Relaxed structures from a DFT study of C on Si's site next to P on Si's site in Si3N4 (P63/m)

They can include metastable forms, forms that only their symmetry keeps from distorting, and reference structures, such as a clean host or a free molecule. Many lattices were held, and may come from another functional. Learned potentials proposed many of the starting structures, and made any amorphous part.

A supercell with the defect (1 C, 96 N, 1 P and 70 Si atoms, net moment 1 μB), relaxed in HSE06:
168
Lattice="0 -13.173 0 11.4082 -6.5865 0 -3.8027 6.5865 11.6245" pbc="T T T"
N 8.596 -15.315 0.716
Si 5.288 -14.675 0.747
Si 10.029 -14.326 0.715
N 5.214 -12.958 0.723
N 1.365 -11.278 0.671
N 8.994 -11.184 0.732
Si -0.199 -10.522 0.703
Si 7.4 -10.491 0.728
N -0.001 -8.795 0.716
N 4.828 -8.774 0.736
N 7.626 -8.772 0.722
Si 1.59 -8.11 0.724
Si 9.225 -8.093 0.73
Si 6.228 -7.74 0.728
N 1.407 -6.38 0.726
N 9.002 -6.371 0.719
N 5.15 -4.579 0.729
Si 3.55 -3.895 0.753
N 1.185 -2.141 0.829
N 3.651 -2.149 0.836
C 2.43 -1.455 1.141
N 2.411 -13.557 2.124
Si 2.211 -11.795 2.092
N 10.39 -17.596 2.156
Si 7.788 -15.832 2.165
N 6.188 -15.152 2.171
N 10.011 -13.386 2.175
Si 5.186 -12.029 2.178
Si 9.819 -11.657 2.182
N 3.78 -11.027 2.166
N 6.586 -10.998 2.178
Si 4.002 -9.303 2.176
N 2.427 -8.57 2.174
N 10.065 -8.545 2.181
N 6.188 -6.788 2.177
Si 1.37 -5.448 2.191
Si 8.977 -5.426 2.171
Si 6.004 -5.06 2.175
N 0 -4.394 2.188
N 2.775 -4.438 2.203
N 7.595 -4.382 2.17
Si 0.242 -2.679 2.215
N 8.611 -15.348 3.617
Si 5.39 -14.707 3.645
Si 10.036 -14.355 3.615
N 5.217 -12.98 3.634
N 1.379 -11.312 3.572
N 8.978 -11.214 3.633
Si -0.186 -10.546 3.601
Si 7.394 -10.501 3.63
N 0.008 -8.82 3.623
N 4.82 -8.787 3.627
N 7.61 -8.784 3.624
Si 1.593 -8.126 3.629
Si 9.205 -8.109 3.63
Si 6.218 -7.75 3.626
N 1.4 -6.401 3.641
N 9.011 -6.384 3.623
N 5.179 -4.636 3.639
Si 3.594 -3.94 3.649
N 1.024 -2.212 3.678
N 3.815 -2.234 3.678
Si 2.431 -1.212 3.65
Si 5.184 -12.028 5.084
Si 2.216 -11.688 5.054
N 3.801 -10.991 5.08
N 6.584 -11 5.081
Si 4.014 -9.276 5.086
N 2.427 -8.574 5.084
N -1.4 -6.814 5.068
N 6.191 -6.805 5.085
Si 1.379 -5.448 5.094
Si 8.991 -5.44 5.078
Si -1.594 -5.088 5.08
Si 6.018 -5.08 5.087
N -0.005 -4.41 5.1
N 2.788 -4.435 5.103
N 7.609 -4.402 5.083
Si 0.205 -2.693 5.114
Si 7.814 -2.686 5.074
N -1.376 -1.975 5.092
N 6.237 -1.973 5.096
N 2.411 -0.234 5.089
N -1.007 2.155 5.064
N 8.632 -15.368 6.523
N 5.216 -12.969 6.543
N 1.377 -11.225 6.513
N 8.972 -11.237 6.531
Si -0.204 -10.518 6.517
Si 7.392 -10.506 6.534
N 0.006 -8.802 6.526
N 4.81 -8.76 6.546
N 7.605 -8.788 6.541
Si 1.592 -8.117 6.537
Si 9.195 -8.109 6.544
Si -1.374 -7.775 6.503
Si 6.22 -7.746 6.543
N 1.412 -6.393 6.548
N 9.012 -6.382 6.539
N 5.191 -4.611 6.541
Si 3.602 -3.915 6.547
N 1.023 -2.187 6.557
N 3.815 -2.2 6.566
Si 5.406 -1.521 6.553
Si 2.428 -1.163 6.552
Si 5.175 -12.014 7.991
N 3.794 -10.972 7.996
N 6.567 -10.983 7.982
Si 4.001 -9.255 8.001
N 2.403 -8.57 8.002
N -1.418 -6.837 7.97
N 6.191 -6.78 7.989
Si 1.397 -5.429 7.994
Si -1.598 -5.07 7.989
Si 6.022 -5.053 7.997
N 0 -4.405 7.992
N 2.798 -4.407 8.001
N 7.618 -4.379 8.011
Si 0.211 -2.68 8.008
Si 7.842 -2.669 7.987
N -1.374 -1.964 7.997
N 6.266 -1.95 8.009
N 2.395 -0.201 7.999
Si -2.419 1.154 7.991
Si 2.203 1.525 7.983
N -1.02 2.181 7.978
Si 7.378 -10.471 9.428
N 7.584 -8.755 9.443
N -0.058 -8.731 9.414
Si 1.574 -8.083 9.449
P -1.367 -7.682 9.425
N 1.446 -6.368 9.443
N -2.441 -4.549 9.398
Si -2.22 -1.515 9.448
N 5.207 0.214 9.447
N 1.354 1.999 9.433
Si -0.235 2.692 9.434
N -2.695 4.454 9.429
N 4.781 -8.72 9.46
Si 6.206 -7.713 9.453
N 5.201 -4.589 9.454
Si 3.604 -3.902 9.457
N 1.032 -2.174 9.45
N 3.832 -2.182 9.47
Si 5.432 -1.508 9.469
Si 2.436 -1.148 9.454
N -2.392 0.218 9.451
N -1.346 -6.723 10.627
Si -1.586 -5.088 10.82
Si 5.168 -12 10.893
N 3.779 -10.961 10.896
N 6.57 -10.981 10.878
Si 3.964 -9.239 10.906
N 2.335 -8.586 10.921
N 6.218 -6.754 10.902
Si 1.369 -5.421 10.899
Si 6.05 -5.016 10.908
N -0.001 -4.373 10.89
N 2.789 -4.406 10.903
N 7.649 -4.318 10.923
Si 0.214 -2.669 10.902
N -1.373 -1.959 10.896
N 6.321 -1.921 10.92
N 2.375 -0.19 10.904
Si -2.419 1.169 10.904
Si 2.185 1.54 10.897
N -1.021 2.201 10.898
Si -3.462 3.995 10.954
